Relaxed structures: Pmn21 Cu2MgSiSe4(010) on P63mc CdS(10-10)

1 cell of Cu2MgSiSe4(010) on 2 of CdS(10-10), with [001] along [0001]; the film is strained by +4.8% and +4.1% in the plane and −3.7% along its normal. The learned potential PET-MAD placed the film on the substrate, for up to three pairs of terminations. DFT then relaxed up to 6 Å on each side of the interface, with the rest of the substrate held and the rest of the film rigid, and the same atoms of each slab alone.

The interface (24 Cd, 16 Cu, 8 Mg, 24 S, 32 Se and 8 Si atoms), relaxed in r2SCAN+rVV10:
112
Lattice="0 6.7608 0 -8.2985 0 0 0 0 60.48" pbc="T T F"
S -6.224 4.019 7.556
S -2.075 4.019 7.556
Cd -6.221 6.305 8.307
Cd -2.071 6.305 8.307
Cd -4.149 3.365 8.796
Cd 0 3.365 8.796
S -8.297 0.775 8.944
S -4.147 0.775 8.944
S -4.149 4.176 11.261
S 0 4.176 11.261
Cd -4.149 6.713 11.364
Cd 0 6.713 11.364
S -6.224 0.842 12.488
S -2.075 0.842 12.488
Cd -6.224 3.383 12.488
Cd -2.075 3.383 12.488
Cd -6.224 0.003 14.883
Cd -2.075 0.003 14.883
S -6.224 4.223 14.883
S -2.075 4.223 14.883
S -4.149 0.842 16.081
S 0 0.842 16.081
Cd -4.149 3.383 16.081
Cd 0 3.383 16.081
Cd -4.149 0.003 18.477
Cd 0 0.003 18.477
S -4.149 4.223 18.477
S 0 4.223 18.477
S -6.224 0.842 19.674
S -2.075 0.842 19.674
Cd -6.224 3.383 19.674
Cd -2.075 3.383 19.674
Cd -6.224 0.003 22.07
Cd -2.075 0.003 22.07
S -6.224 4.223 22.07
S -2.075 4.223 22.07
Cd -4.149 3.346 23.207
S -4.149 0.818 23.276
S 0 0.839 23.258
Cd 0 3.382 23.263
S -4.146 4.225 25.578
Cd -4.147 0.016 25.705
S -8.295 4.202 25.678
Cd -8.296 6.76 25.656
Cd -6.178 3.274 26.707
Cd -2.114 3.273 26.706
S -6.242 0.781 26.889
S -2.052 0.78 26.889
Cu -6.19 0.182 29.071
Cu -2.107 0.18 29.071
Se -6.047 4.453 29.178
Se -2.245 4.452 29.177
Se -4.147 1.235 29.964
Se 0.001 0.854 30.134
Si -4.146 3.539 30.168
Mg -8.295 3.495 30.304
Si -8.296 0.2 32.339
Mg -4.144 0.168 32.299
Se -4.145 4.269 32.336
Se -8.295 4.634 32.609
Cu -6.241 3.51 33.337
Cu -2.05 3.508 33.337
Se -6.413 1.068 33.389
Se -1.878 1.066 33.395
Se -2.243 4.45 35.589
Se -6.031 4.456 35.585
Cu -2.083 0.14 35.661
Cu -6.231 0.162 35.658
Se -4.153 1.248 36.421
Si -4.14 3.583 36.617
Se -0.007 0.904 36.705
Mg -8.28 3.566 36.735
Mg -4.132 0.187 38.773
Se -4.154 4.286 38.797
Si -8.288 0.206 38.886
Se -0.005 4.632 39.085
Cu -6.231 3.528 39.839
Cu -2.082 3.537 39.841
Se -6.394 1.078 39.913
Se -1.882 1.073 39.92
Se -2.243 4.45 42.101
Se -6.031 4.456 42.097
Cu -2.083 0.14 42.174
Cu -6.231 0.162 42.17
Se -4.153 1.248 42.934
Si -4.14 3.583 43.129
Se -0.007 0.904 43.217
Mg -8.28 3.566 43.248
Mg -4.132 0.187 45.285
Se -4.154 4.286 45.31
Si -8.288 0.206 45.398
Se -0.005 4.632 45.597
Se -6.394 1.078 46.426
Se -1.882 1.073 46.433
Cu -6.231 3.528 46.351
Cu -2.082 3.537 46.353
Se -2.243 4.45 48.614
Se -6.031 4.456 48.61
Cu -2.083 0.14 48.686
Cu -6.231 0.162 48.683
Se -4.15 1.253 49.385
Si -4.14 3.574 49.628
Se -0.005 0.878 49.69
Mg -8.283 3.536 49.781
Mg -4.141 0.213 51.761
Se -4.146 4.276 51.826
Si -8.295 0.211 51.897
Se 0 4.608 52.174
Cu -6.303 3.277 52.257
Cu -1.995 3.273 52.263
Se -6.406 1.022 52.928
Se -1.884 1.021 52.935

The strained slab of Pmn21 Cu2MgSiSe4(010) alone (16 Cu, 8 Mg, 32 Se and 8 Si atoms), relaxed in r2SCAN+rVV10:
64
Lattice="0 6.7608 0 -8.2985 0 0 0 0 38.4" pbc="T T F"
Se -6.032 4.393 7.274
Se -2.255 4.392 7.273
Cu -6.135 6.656 7.929
Cu -2.158 6.655 7.928
Se -4.146 1.211 8.035
Si -4.143 3.582 8.312
Se -8.296 0.886 8.357
Mg -8.292 3.585 8.438
Mg -4.143 0.114 10.418
Se -4.142 4.215 10.521
Si -8.294 0.179 10.563
Se -8.292 4.617 10.807
Cu -6.234 3.499 11.531
Cu -2.052 3.497 11.532
Se -1.892 1.048 11.579
Se -6.396 1.051 11.573
Cu -6.229 0.16 13.848
Se -2.24 4.448 13.78
Se -6.029 4.454 13.776
Cu -2.08 0.138 13.852
Se -4.151 1.246 14.612
Si -4.137 3.581 14.807
Se -0.004 0.902 14.895
Mg -8.277 3.564 14.926
Mg -4.129 0.185 16.963
Se -4.152 4.284 16.988
Si -8.286 0.204 17.077
Se -0.003 4.63 17.275
Cu -6.228 3.526 18.029
Cu -2.079 3.535 18.032
Se -6.392 1.076 18.104
Se -1.879 1.071 18.111
Se -2.24 4.448 20.292
Se -6.029 4.454 20.288
Cu -2.08 0.138 20.365
Cu -6.229 0.16 20.361
Se -4.151 1.246 21.124
Si -4.137 3.581 21.32
Se -0.004 0.902 21.408
Mg -8.277 3.564 21.439
Mg -4.129 0.185 23.476
Se -4.152 4.284 23.5
Si -8.286 0.204 23.589
Se -0.003 4.63 23.788
Cu -6.228 3.526 24.542
Cu -2.079 3.535 24.544
Se -6.392 1.076 24.616
Se -1.879 1.071 24.623
Se -2.24 4.448 26.805
Se -6.029 4.454 26.801
Cu -2.08 0.138 26.877
Cu -6.229 0.16 26.873
Se -4.148 1.251 27.576
Si -4.138 3.572 27.818
Se -0.002 0.875 27.88
Mg -8.28 3.534 27.971
Mg -4.139 0.211 29.951
Se -4.144 4.274 30.017
Si -8.293 0.209 30.087
Cu -6.301 3.275 30.448
Se -8.296 4.606 30.365
Cu -1.992 3.271 30.453
Se -6.403 1.02 31.119
Se -1.882 1.019 31.126
